Relaxed structures from a DFT study of C on S's site in free-standing monolayer 1T-ZrS2

They can include metastable forms and reference structures, such as a clean host or a free molecule. Learned potentials proposed many of the starting structures, and made any amorphous part.

A slab (CS71Zr36, charge -1, net moment 1 μB), relaxed in r2SCAN+rVV10:
108
Lattice="22.0701 0 0 -11.035 19.1132 0 0 0 19" pbc="T T F"
S 1.877 1.038 7.999
S 20.193 1.039 8.001
S -0.001 4.294 7.998
S 3.696 4.259 8.044
S 18.374 4.258 8.047
S 11.035 16.964 8.05
S 5.533 1.053 8.077
S 9.2 1.058 8.11
S 12.869 1.058 8.111
S 16.537 1.053 8.079
S 11.035 4.246 8.108
S 7.37 4.251 8.089
S 14.7 4.251 8.091
S 5.526 7.443 8.09
S 9.198 7.435 8.102
S 12.872 7.435 8.103
S 16.543 7.443 8.092
S -1.842 7.452 8.078
S 1.84 7.452 8.077
S -3.679 10.625 8.113
S 0 10.626 8.114
S 3.678 10.625 8.112
S 7.355 10.62 8.111
S 11.035 10.616 8.104
S 14.715 10.62 8.112
S -5.514 13.801 8.114
S -1.839 13.804 8.123
S 1.838 13.805 8.123
S 5.512 13.802 8.113
S 9.191 13.79 8.094
S 12.878 13.791 8.095
S -7.342 16.979 8.08
S -3.673 16.985 8.115
S 0 16.988 8.122
S 3.672 16.985 8.116
S 7.341 16.98 8.081
Zr 3.655 0.012 9.503
Zr 18.414 0.012 9.507
Zr 0 0.126 9.515
Zr -1.734 3.126 9.517
Zr 1.73 3.126 9.514
Zr 5.472 3.188 9.487
Zr 9.183 3.184 9.546
Zr 12.884 3.184 9.549
Zr 16.593 3.19 9.489
Zr 0.001 6.347 9.499
Zr 3.663 6.333 9.49
Zr 18.408 6.334 9.491
Zr 7.346 6.364 9.531
Zr 11.035 6.368 9.541
Zr 14.723 6.365 9.534
Zr 9.192 9.558 9.544
Zr 12.876 9.559 9.544
Zr 11.034 12.754 9.536
Zr 9.22 15.964 9.494
Zr 12.848 15.962 9.494
Zr 7.346 0.007 9.552
Zr 11.035 0.004 9.558
Zr 14.723 0.007 9.553
Zr -5.512 9.548 9.551
Zr -1.84 9.545 9.553
Zr 1.84 9.545 9.552
Zr 5.511 9.549 9.55
Zr -3.683 12.74 9.561
Zr 0 12.738 9.563
Zr 3.681 12.74 9.561
Zr -7.362 12.753 9.553
Zr 7.361 12.753 9.552
Zr -5.529 15.933 9.555
Zr -1.844 15.93 9.563
Zr 1.843 15.93 9.563
Zr 5.528 15.933 9.555
C -0.001 2.123 10.334
S 3.654 2.121 10.942
S 18.415 2.121 10.944
S -1.823 5.29 10.944
S 1.823 5.289 10.942
S -9.204 18.076 10.945
S 9.204 18.074 10.946
S 7.337 2.135 10.967
S 11.034 2.13 10.99
S 14.731 2.135 10.97
S 5.501 5.3 10.955
S 9.19 5.312 10.982
S 12.878 5.313 10.983
S 16.567 5.3 10.957
S -3.678 8.473 10.971
S 0 8.48 10.971
S 3.678 8.472 10.969
S 7.357 8.487 10.984
S 11.034 8.493 10.985
S 14.712 8.488 10.985
S -5.522 11.677 10.994
S -1.841 11.675 10.998
S 1.841 11.675 10.998
S 5.521 11.677 10.993
S 9.201 11.682 10.986
S 12.867 11.682 10.986
S -7.375 14.877 10.973
S -3.684 14.867 10.999
S -0.001 14.866 11.002
S 3.683 14.867 10.999
S 7.374 14.876 10.972
S 11.035 14.883 10.961
S -5.53 18.06 10.973
S -1.844 18.057 10.997
S 1.842 18.056 10.997
S 5.529 18.059 10.974

A slab (CS71Zr36, charge -1, net moment 1 μB), relaxed in HSE06:
108
Lattice="22.0655 0 0 -11.0328 19.1093 0 0 0 19" pbc="T T F"
S 1.877 1.038 8.009
S 20.191 1.041 8.006
S -0.001 4.293 8.005
S 3.696 4.255 8.046
S 5.528 1.052 8.082
S 9.197 1.059 8.109
S 12.867 1.061 8.11
S 16.534 1.057 8.079
S 7.368 4.249 8.089
S 11.034 4.248 8.113
S 14.699 4.252 8.099
S 18.37 4.259 8.056
S -1.844 7.45 8.087
S 5.526 7.443 8.087
S 9.201 7.435 8.106
S 12.87 7.436 8.116
S 16.54 7.444 8.106
S 1.837 7.45 8.078
S -3.681 10.622 8.126
S -0.003 10.622 8.118
S 3.677 10.621 8.111
S 7.356 10.618 8.113
S 11.036 10.613 8.115
S 14.713 10.617 8.129
S -5.513 13.797 8.127
S -1.843 13.799 8.127
S 1.837 13.799 8.117
S 5.513 13.798 8.111
S 9.193 13.788 8.099
S 12.878 13.788 8.106
S -7.342 16.975 8.092
S -3.676 16.98 8.118
S -0.003 16.985 8.117
S 3.674 16.983 8.109
S 7.344 16.975 8.08
S 11.035 16.959 8.058
Zr 3.655 0.012 9.507
Zr 7.344 0.007 9.544
Zr 11.033 0.004 9.549
Zr 14.721 0.007 9.542
Zr 18.41 0.013 9.493
Zr 0 0.129 9.516
Zr -1.731 3.124 9.518
Zr 1.729 3.124 9.514
Zr 5.472 3.189 9.486
Zr 9.181 3.184 9.54
Zr 12.882 3.183 9.544
Zr 16.592 3.19 9.493
Zr 0.001 6.345 9.497
Zr 3.661 6.331 9.477
Zr 18.405 6.331 9.496
Zr 7.345 6.364 9.521
Zr 11.033 6.366 9.544
Zr 14.72 6.364 9.536
Zr 1.84 9.542 9.547
Zr 5.51 9.546 9.541
Zr 9.19 9.556 9.543
Zr 3.681 12.738 9.549
Zr 7.36 12.751 9.545
Zr 11.032 12.751 9.536
Zr 1.843 15.927 9.545
Zr 5.528 15.93 9.544
Zr 9.22 15.961 9.492
Zr 12.844 15.96 9.5
Zr -5.51 9.546 9.562
Zr -1.84 9.542 9.554
Zr 12.874 9.557 9.554
Zr -3.682 12.738 9.567
Zr 0 12.735 9.554
Zr -7.36 12.751 9.56
Zr -5.529 15.93 9.558
Zr -1.844 15.927 9.555
C 0 2.124 10.326
S 3.655 2.124 10.935
S 18.412 2.116 10.935
S -1.821 5.289 10.938
S 1.826 5.291 10.93
S 5.5 5.302 10.94
S -9.204 18.072 10.942
S 9.199 18.071 10.934
S 7.337 2.134 10.955
S 11.032 2.127 10.976
S 14.727 2.131 10.958
S 9.184 5.31 10.97
S 12.876 5.309 10.977
S 16.565 5.297 10.954
S -3.674 8.47 10.969
S 0.003 8.478 10.962
S 3.678 8.47 10.953
S 7.353 8.484 10.969
S 11.029 8.491 10.981
S 14.709 8.484 10.986
S -5.52 11.676 10.995
S -1.836 11.674 10.99
S 1.842 11.674 10.982
S 5.519 11.675 10.977
S 9.197 11.681 10.976
S 12.863 11.682 10.985
S -7.373 14.875 10.971
S -3.679 14.867 10.992
S 0.003 14.865 10.983
S 3.681 14.865 10.977
S 7.37 14.874 10.959
S 11.03 14.881 10.955
S -5.526 18.059 10.966
S -1.842 18.053 10.981
S 1.842 18.05 10.977
S 5.528 18.055 10.956

A slab (CS71Zr36, charge -2), relaxed in r2SCAN+rVV10:
108
Lattice="22.0701 0 0 -11.035 19.1132 0 0 0 19" pbc="T T F"
S 1.906 1.022 7.992
S 20.165 1.024 7.989
S -0.001 4.326 7.991
S 3.695 4.257 8.02
S 18.376 4.259 8.022
S 11.037 16.97 8.022
S 5.542 1.044 8.068
S 9.2 1.048 8.101
S 12.865 1.05 8.098
S 16.526 1.046 8.062
S 7.371 4.245 8.06
S 11.034 4.239 8.079
S 14.698 4.247 8.061
S 5.522 7.447 8.06
S 9.198 7.434 8.062
S 12.873 7.436 8.066
S 16.547 7.45 8.068
S -1.839 7.465 8.072
S 1.835 7.464 8.068
S -3.673 10.631 8.112
S -0.003 10.632 8.121
S 3.669 10.63 8.101
S 7.349 10.622 8.079
S 11.037 10.616 8.066
S 14.722 10.624 8.091
S -5.504 13.803 8.113
S -1.838 13.806 8.133
S 1.831 13.805 8.126
S 5.502 13.803 8.098
S 9.187 13.791 8.061
S 12.886 13.792 8.069
S -7.329 16.974 8.073
S -3.669 16.98 8.12
S -0.004 16.983 8.126
S 3.664 16.982 8.11
S 7.33 16.976 8.062
Zr 3.637 0.024 9.505
Zr 14.734 0.011 9.547
Zr 18.434 0.024 9.497
Zr 0 0.205 9.54
Zr -1.662 3.084 9.539
Zr 1.662 3.084 9.539
Zr 5.448 3.188 9.462
Zr 9.177 3.183 9.523
Zr 12.892 3.183 9.523
Zr 16.621 3.188 9.46
Zr 0.001 6.324 9.505
Zr 3.647 6.311 9.462
Zr 18.424 6.311 9.467
Zr 7.339 6.361 9.49
Zr 11.036 6.365 9.502
Zr 14.731 6.361 9.494
Zr -5.506 9.542 9.536
Zr 5.506 9.543 9.524
Zr 9.19 9.56 9.502
Zr 12.879 9.56 9.509
Zr -7.363 12.76 9.537
Zr 7.363 12.76 9.523
Zr 11.035 12.763 9.494
Zr 5.536 15.94 9.547
Zr 9.232 15.986 9.46
Zr 12.838 15.986 9.468
Zr 7.338 0.011 9.555
Zr 11.036 0.006 9.556
Zr -1.839 9.535 9.561
Zr 1.838 9.535 9.556
Zr -3.684 12.74 9.57
Zr 0 12.734 9.575
Zr 3.683 12.739 9.556
Zr -5.536 15.941 9.562
Zr -1.846 15.932 9.575
Zr 1.846 15.932 9.567
C 0 2.124 10.332
S 3.674 2.119 10.939
S 18.395 2.116 10.936
S -1.832 5.306 10.941
S 1.832 5.308 10.939
S 5.507 5.304 10.927
S 9.19 5.32 10.949
S 12.877 5.319 10.95
S 16.562 5.3 10.93
S 7.363 8.485 10.948
S 11.032 8.494 10.946
S 9.205 11.679 10.95
S 11.031 14.878 10.931
S -9.195 18.06 10.942
S 9.191 18.058 10.936
S 7.342 2.145 10.954
S 11.035 2.139 10.973
S 14.728 2.142 10.95
S -3.688 8.47 10.962
S 0.001 8.489 10.977
S 3.689 8.472 10.954
S 14.704 8.483 10.957
S -5.531 11.672 10.987
S -1.844 11.675 11.007
S 1.847 11.676 11.001
S 5.53 11.673 10.973
S 12.859 11.678 10.957
S -7.384 14.871 10.963
S -3.685 14.865 11.008
S 0.002 14.867 11.011
S 3.686 14.864 10.995
S 7.379 14.869 10.95
S -5.522 18.056 10.978
S -1.84 18.061 11.001
S 1.841 18.06 10.996
S 5.52 18.053 10.967

A slab (CS71Zr36, charge -2), relaxed in HSE06:
108
Lattice="22.0655 0 0 -11.0328 19.1093 0 0 0 19" pbc="T T F"
S 1.909 1.024 7.991
S 20.151 1.022 8
S -0.001 4.33 7.999
S 3.699 4.261 8.031
S 18.366 4.256 8.034
S 11.028 16.961 8.023
S 5.545 1.048 8.073
S 12.867 1.05 8.124
S 16.521 1.043 8.089
S 9.206 1.052 8.116
S 7.374 4.246 8.077
S 11.035 4.237 8.099
S 14.694 4.241 8.079
S 5.523 7.449 8.08
S 9.196 7.432 8.078
S 12.868 7.429 8.073
S 16.543 7.444 8.069
S -1.835 7.462 8.078
S 1.838 7.464 8.083
S -3.668 10.627 8.104
S 0.004 10.631 8.128
S 3.672 10.63 8.123
S 7.346 10.621 8.1
S 11.029 10.611 8.07
S 14.717 10.617 8.081
S -5.5 13.801 8.098
S -1.829 13.805 8.132
S 1.838 13.806 8.145
S 5.501 13.802 8.125
S 9.178 13.788 8.073
S 12.879 13.787 8.06
S -7.327 16.974 8.065
S -3.661 16.982 8.118
S 0.005 16.983 8.142
S 3.667 16.98 8.139
S 7.323 16.973 8.086
Zr 3.636 0.024 9.499
Zr 18.43 0.025 9.517
Zr 0.001 0.212 9.53
Zr -1.655 3.08 9.537
Zr 1.656 3.079 9.533
Zr 5.447 3.188 9.466
Zr 9.176 3.183 9.536
Zr 12.891 3.182 9.54
Zr 16.619 3.188 9.474
Zr -3.644 6.309 9.466
Zr 0.001 6.322 9.511
Zr 3.645 6.308 9.471
Zr 7.338 6.36 9.5
Zr 11.034 6.364 9.511
Zr 14.729 6.36 9.494
Zr -5.504 9.54 9.52
Zr 5.505 9.54 9.54
Zr 9.189 9.558 9.51
Zr 12.878 9.558 9.5
Zr -7.361 12.758 9.514
Zr 7.363 12.758 9.538
Zr 11.033 12.76 9.487
Zr -5.535 15.937 9.542
Zr 9.232 15.984 9.466
Zr 12.835 15.984 9.453
Zr 7.336 0.011 9.552
Zr 11.034 0.007 9.571
Zr 14.731 0.011 9.571
Zr -1.838 9.533 9.554
Zr 1.839 9.533 9.563
Zr -3.682 12.737 9.551
Zr 0.001 12.732 9.575
Zr 3.684 12.737 9.575
Zr -1.845 15.929 9.57
Zr 1.846 15.929 9.584
Zr 5.536 15.937 9.57
C 0.002 2.122 10.316
S 3.672 2.115 10.93
S 18.396 2.119 10.94
S -1.832 5.307 10.935
S 1.831 5.304 10.935
S 5.506 5.301 10.929
S 16.56 5.306 10.927
S -3.689 8.473 10.946
S 11.037 8.496 10.941
S 14.704 8.487 10.941
S 9.212 11.678 10.948
S 12.863 11.678 10.937
S -7.379 14.865 10.935
S 11.038 14.874 10.918
S -9.19 18.053 10.923
S 9.197 18.054 10.935
S 7.338 2.141 10.951
S 11.032 2.139 10.981
S 14.727 2.146 10.962
S 9.19 5.32 10.953
S 12.878 5.323 10.952
S -0.003 8.491 10.973
S 3.686 8.469 10.959
S 7.365 8.483 10.954
S -5.53 11.672 10.96
S -1.849 11.675 10.992
S 1.841 11.674 11.003
S 5.531 11.671 10.983
S -3.688 14.859 10.986
S -0.005 14.862 11.009
S 3.684 14.86 11.009
S 7.385 14.866 10.958
S -5.52 18.046 10.96
S -1.844 18.053 10.996
S 1.838 18.055 11.007
S 5.521 18.05 10.983

A slab (CS71Zr36), relaxed in r2SCAN+rVV10:
108
Lattice="22.0701 0 0 -11.035 19.1132 0 0 0 19" pbc="T T F"
S 11.02 16.761 7.538
S 1.778 1.062 7.591
S 5.572 1.116 7.713
S 20.255 1.118 7.682
S -0.081 4.304 7.694
S 18.199 4.367 7.691
S 3.947 4.482 7.671
S -7.351 16.94 7.676
S -3.646 16.999 7.748
S 9.227 1.108 7.839
S 16.512 1.108 7.798
S -3.683 10.603 7.84
S 12.866 13.736 7.774
S -5.515 13.774 7.774
S -1.812 13.802 7.816
S 5.513 13.781 7.847
S 9.192 13.753 7.818
S 0.016 17.005 7.825
S 3.668 16.997 7.811
S 7.346 16.958 7.751
S 12.871 1.1 7.86
S 7.416 4.299 7.893
S 11.044 4.277 7.92
S 14.69 4.274 7.906
S -1.782 7.382 7.938
S 12.868 7.418 7.94
S 16.54 7.426 7.899
S 0.056 10.612 7.89
S 3.665 10.602 7.935
S 7.368 10.597 7.904
S 11.031 10.578 7.895
S 14.701 10.577 7.851
S 1.85 13.8 7.863
S 5.496 7.413 8.001
S 9.196 7.424 7.955
S 1.858 7.453 8.034
Zr 2.055 3.442 8.746
Zr 11.045 18.808 8.736
Zr 19.998 3.357 8.859
Zr 3.644 0.065 9.019
Zr 18.39 0.004 9.124
Zr -5.501 15.95 9.141
Zr 7.346 -0.001 9.194
Zr -7.33 12.719 9.227
Zr -3.65 12.739 9.233
Zr 9.138 15.839 9.225
Zr -9.124 15.852 9.156
Zr -1.835 15.923 9.242
Zr 5.498 15.921 9.226
Zr 11.025 -0.001 9.277
Zr 5.562 3.198 9.261
Zr 9.195 3.199 9.348
Zr 12.844 3.193 9.347
Zr 16.471 3.186 9.344
Zr -3.661 6.477 9.334
Zr -1.779 9.523 9.254
Zr -5.507 9.581 9.299
Zr 0.005 12.727 9.311
Zr 3.672 12.725 9.327
Zr 7.325 12.69 9.297
Zr 11.034 12.719 9.289
Zr 1.83 15.916 9.28
Zr 3.669 19.099 9.251
Zr 7.322 6.395 9.401
Zr 11.02 6.378 9.406
Zr 14.709 6.383 9.391
Zr 5.478 9.509 9.363
Zr 12.869 9.549 9.353
Zr 9.184 9.551 9.371
Zr 0.164 6.221 9.529
Zr 1.84 9.525 9.457
Zr 3.572 6.289 9.583
C 1.891 4.857 10.19
S 3.566 2.139 10.445
S -9.299 18.107 10.418
S 18.508 2.147 10.542
S 9.327 18.116 10.46
S -7.352 14.9 10.629
S -3.709 14.896 10.644
S 11.059 14.907 10.633
S -5.595 18.079 10.551
S 5.585 18.083 10.64
S 7.332 2.08 10.706
S -1.879 5.115 10.658
S -5.514 11.714 10.705
S -1.863 11.705 10.71
S 12.899 11.718 10.727
S -0.016 14.9 10.716
S 3.698 14.914 10.717
S 7.366 14.908 10.697
S -1.874 18.056 10.675
S 1.853 18.06 10.709
S 11.038 2.097 10.77
S 14.726 2.092 10.759
S 5.548 5.217 10.836
S 9.206 5.287 10.825
S 12.884 5.294 10.819
S 16.575 5.294 10.767
S -3.673 8.518 10.76
S 7.369 8.509 10.831
S 11.048 8.515 10.819
S 14.735 8.522 10.785
S -0.07 8.582 10.826
S 5.533 11.734 10.778
S 9.205 11.714 10.76
S 1.831 11.759 10.797
S 3.723 8.629 10.899
S 1.828 5.996 11.462

A slab (CS71Zr36), relaxed in HSE06:
108
Lattice="22.0655 0 0 -11.0328 19.1093 0 0 0 19" pbc="T T F"
S 11.019 16.746 7.544
S 1.774 1.065 7.615
S 5.571 1.116 7.731
S 20.253 1.116 7.695
S -0.081 4.299 7.711
S 18.184 4.371 7.696
S 3.954 4.489 7.696
S -7.35 16.934 7.689
S 16.506 1.107 7.806
S 9.19 13.744 7.83
S 12.862 13.728 7.787
S -5.515 13.769 7.788
S -1.811 13.798 7.829
S -3.645 16.995 7.762
S 0.015 16.999 7.839
S 3.666 16.991 7.822
S 7.344 16.951 7.76
S 9.224 1.108 7.855
S 12.866 1.1 7.873
S 7.416 4.298 7.915
S 11.039 4.275 7.938
S 14.682 4.274 7.92
S 16.533 7.423 7.914
S -3.685 10.6 7.852
S 0.058 10.608 7.906
S 7.366 10.59 7.921
S 11.029 10.572 7.913
S 14.694 10.572 7.866
S 1.849 13.795 7.876
S 5.512 13.775 7.86
S -1.785 7.379 7.951
S 5.496 7.409 8.027
S 9.193 7.419 7.977
S 12.864 7.414 7.96
S 3.663 10.596 7.954
S 1.861 7.451 8.052
Zr 11.044 18.791 8.734
Zr 2.058 3.457 8.762
Zr 19.981 3.362 8.854
Zr 3.644 0.064 9.026
Zr 18.39 0.004 9.122
Zr -5.5 15.946 9.146
Zr -7.328 12.713 9.232
Zr -3.648 12.734 9.239
Zr -9.12 15.841 9.16
Zr 9.134 15.829 9.226
Zr 5.497 15.918 9.23
Zr -3.687 19.107 9.202
Zr 5.562 3.197 9.275
Zr 16.461 3.185 9.345
Zr -3.663 6.48 9.339
Zr -1.777 9.518 9.258
Zr -5.507 9.579 9.303
Zr 0.005 12.722 9.317
Zr 3.671 12.72 9.334
Zr 7.322 12.683 9.304
Zr 11.031 12.713 9.299
Zr -1.835 15.919 9.251
Zr 1.83 15.911 9.287
Zr -0.009 19.106 9.282
Zr 3.67 19.093 9.251
Zr 9.193 3.197 9.361
Zr 12.838 3.191 9.356
Zr 7.319 6.392 9.421
Zr 11.017 6.375 9.419
Zr 14.704 6.38 9.403
Zr 5.476 9.503 9.376
Zr 9.182 9.546 9.381
Zr 12.865 9.544 9.366
Zr 0.17 6.215 9.532
Zr 1.84 9.52 9.471
Zr 3.566 6.284 9.6
C 1.889 4.857 10.2
S 3.565 2.135 10.444
S -9.3 18.096 10.413
S 18.502 2.146 10.532
S 9.326 18.106 10.451
S -1.887 5.106 10.65
S -7.349 14.894 10.628
S -3.709 14.891 10.643
S 11.056 14.902 10.631
S -5.596 18.073 10.55
S 5.584 18.078 10.634
S 7.332 2.074 10.711
S -5.513 11.71 10.704
S -1.863 11.7 10.707
S 12.898 11.715 10.728
S -0.016 14.895 10.715
S 3.699 14.91 10.716
S 7.364 14.903 10.694
S -1.873 18.05 10.675
S 1.854 18.056 10.706
S 11.037 2.092 10.772
S 14.723 2.088 10.756
S 5.55 5.21 10.847
S 9.206 5.282 10.833
S 12.882 5.29 10.823
S 16.571 5.289 10.766
S -3.673 8.517 10.759
S 7.368 8.508 10.838
S 11.045 8.512 10.825
S 14.733 8.521 10.788
S -0.074 8.576 10.824
S 5.532 11.732 10.78
S 9.202 11.71 10.762
S 1.829 11.757 10.798
S 3.722 8.627 10.906
S 1.82 6.007 11.456

A slab (CS71Zr36, charge +2), relaxed in HSE06:
108
Lattice="22.0655 0 0 -11.0328 19.1093 0 0 0 19" pbc="T T F"
S 20.258 1.083 7.834
S 1.839 1.074 8.024
S 0.01 4.247 8.029
S 3.861 4.356 7.988
S 18.177 4.368 7.962
S 11.03 16.742 7.957
S 16.593 1.047 8.139
S 5.569 1.107 8.098
S 12.866 1.11 8.141
S -1.862 7.461 8.08
S 1.902 7.457 8.11
S -3.709 10.618 8.14
S 0.014 10.627 8.103
S -5.53 13.769 8.135
S -1.834 13.801 8.108
S 1.861 13.797 8.115
S 5.554 13.77 8.149
S -7.343 16.951 8.069
S -3.66 16.991 8.09
S 0.01 17.005 8.108
S 3.692 16.993 8.096
S 7.363 17.031 8.14
S 9.217 1.106 8.152
S 7.39 4.285 8.216
S 11.034 4.286 8.237
S 14.651 4.294 8.187
S 5.564 7.445 8.223
S 16.469 7.474 8.168
S 3.725 10.614 8.165
S 7.387 10.597 8.245
S 14.676 10.595 8.219
S 9.202 13.724 8.19
S 12.868 13.708 8.164
S 9.207 7.44 8.285
S 12.847 7.444 8.275
S 11.03 10.587 8.276
Zr 2.096 3.334 9.179
C 21.012 1.514 9.28
Zr 20.025 3.467 9.282
Zr 11.177 18.793 9.278
Zr -7.297 19.096 9.444
Zr 14.667 0.012 9.501
Zr 16.49 3.206 9.538
Zr 0.018 6.427 9.456
Zr 18.315 6.484 9.534
Zr -1.834 9.587 9.519
Zr 1.837 9.587 9.54
Zr 0.006 12.757 9.541
Zr 12.934 15.803 9.526
Zr -5.487 15.912 9.508
Zr -1.821 15.921 9.533
Zr 1.844 15.928 9.527
Zr 5.506 15.881 9.505
Zr 9.182 15.862 9.537
Zr -3.651 19.092 9.524
Zr 5.622 3.179 9.627
Zr 9.232 3.194 9.646
Zr 3.725 6.464 9.634
Zr -5.531 9.589 9.631
Zr -7.333 12.71 9.627
Zr -3.661 12.749 9.555
Zr 3.671 12.74 9.576
Zr -0.003 19.104 9.564
Zr 12.863 3.201 9.655
Zr 7.376 6.382 9.711
Zr 11.032 6.382 9.726
Zr 14.685 6.388 9.689
Zr 9.204 9.548 9.731
Zr 5.543 9.584 9.658
Zr 12.866 9.552 9.724
Zr 7.365 12.724 9.664
Zr 11.036 12.709 9.689
Zr 7.252 19.049 9.678
S 3.572 2.166 10.839
S 1.824 5.192 10.845
S 18.494 2.195 10.863
S -1.836 5.322 10.884
S 0.001 8.471 10.946
S -9.178 18.044 10.876
S -5.534 18.061 10.932
S 9.31 18.104 10.861
S 7.35 2.083 11.038
S 14.743 2.1 11.003
S 16.591 5.301 11.01
S -3.647 8.509 11.005
S 3.641 8.507 11.05
S -5.479 11.701 11.046
S -1.82 11.68 10.975
S 1.832 11.686 10.991
S -7.325 14.884 10.997
S -3.669 14.883 10.969
S 0.013 14.874 10.969
S 3.69 14.892 10.976
S 7.353 14.905 11.006
S 11.05 14.904 11.007
S -1.837 18.04 10.979
S 1.867 18.047 10.971
S 5.502 18.041 11.012
S 11.039 2.089 11.055
S 5.486 5.288 11.06
S 9.191 5.281 11.128
S 12.888 5.289 11.124
S 7.333 8.501 11.134
S 14.744 8.503 11.112
S 5.491 11.701 11.066
S 9.188 11.702 11.128
S 12.898 11.703 11.111
S 11.037 8.494 11.166

A slab (CS71Zr36, charge +1, net moment 1 μB), relaxed in HSE06:
108
Lattice="22.0655 0 0 -11.0328 19.1093 0 0 0 19" pbc="T T F"
S 1.97 0.883 7.928
S -0.094 4.453 7.939
S 3.611 4.21 7.989
S 5.568 1.042 8.077
S 9.217 1.062 8.14
S 7.324 4.228 8.117
S 18.282 4.329 8.07
S 5.483 7.413 8.119
S -1.895 7.503 8.108
S 1.844 7.486 8.086
S 16.491 7.467 8.147
S -3.698 10.634 8.147
S 0.009 10.647 8.134
S 3.687 10.634 8.144
S 12.874 13.729 8.133
S -5.508 13.771 8.139
S -1.819 13.811 8.14
S 1.865 13.818 8.149
S -7.319 16.903 8.091
S 11.048 16.853 8.053
S -3.643 16.978 8.125
S 0.029 17 8.147
S 12.899 1.083 8.156
S 16.655 1.061 8.222
S 11.024 4.245 8.164
S 14.703 4.263 8.185
S 9.176 7.42 8.153
S 12.851 7.428 8.182
S 7.348 10.608 8.161
S 11.02 10.596 8.177
S 14.69 10.601 8.163
S 5.546 13.813 8.153
S 9.202 13.786 8.174
S 3.718 17.011 8.152
S 7.404 17.081 8.216
S 20.505 1.226 8.252
Zr 1.69 3.1 9.192
C -0.452 1.863 9.486
Zr 5.455 3.156 9.508
Zr -1.939 3.484 9.494
Zr 3.622 6.331 9.512
Zr 7.31 6.344 9.549
Zr 0.005 6.442 9.479
Zr -3.743 6.492 9.549
Zr -9.121 15.807 9.529
Zr -5.474 15.905 9.541
Zr -10.823 18.874 9.476
Zr -7.29 19.077 9.465
Zr 11.039 0.006 9.586
Zr 14.711 0.03 9.563
Zr 9.17 3.182 9.574
Zr 12.859 3.201 9.613
Zr 16.536 3.221 9.62
Zr 10.999 6.363 9.6
Zr 14.676 6.381 9.63
Zr 5.502 9.535 9.576
Zr 9.171 9.529 9.597
Zr 12.848 9.541 9.621
Zr -5.536 9.589 9.602
Zr -1.834 9.602 9.555
Zr 1.842 9.576 9.572
Zr -7.335 12.705 9.593
Zr 3.686 12.742 9.587
Zr 7.362 12.72 9.605
Zr 11.025 12.704 9.617
Zr -3.656 12.752 9.572
Zr 0.018 12.762 9.576
Zr -1.81 15.928 9.571
Zr 1.866 15.94 9.578
Zr 5.542 15.91 9.56
Zr 9.219 15.895 9.608
Zr -3.658 19.101 9.562
Zr 7.332 19.095 9.776
S 3.482 2.133 10.811
S 1.752 5.131 10.817
S 5.439 5.261 10.946
S 7.286 2.127 10.971
S 11.01 2.127 11.018
S 14.717 2.132 11.029
S 18.478 2.229 11.004
S 9.143 5.295 11.007
S 12.846 5.311 11.048
S -1.834 5.421 10.994
S 16.558 5.351 11.029
S 3.649 8.431 10.976
S -3.676 8.533 11.018
S 0 8.512 10.978
S 7.32 8.456 11.006
S 11.005 8.478 11.041
S 14.705 8.507 11.047
S -5.5 11.691 11.033
S -1.823 11.699 11.01
S 1.853 11.692 11.013
S 5.511 11.658 11.017
S 9.185 11.658 11.04
S 12.879 11.671 11.04
S -7.323 14.848 11.003
S -3.654 14.869 11.003
S 0.028 14.881 11.01
S 3.714 14.887 11.009
S 7.37 14.865 11.022
S 11.077 14.85 11.013
S -9.095 17.993 10.976
S -5.502 18.038 10.965
S -1.823 18.054 11.008
S 1.876 18.067 11.009
S 9.336 18.071 10.993
S 5.535 18.057 11.072
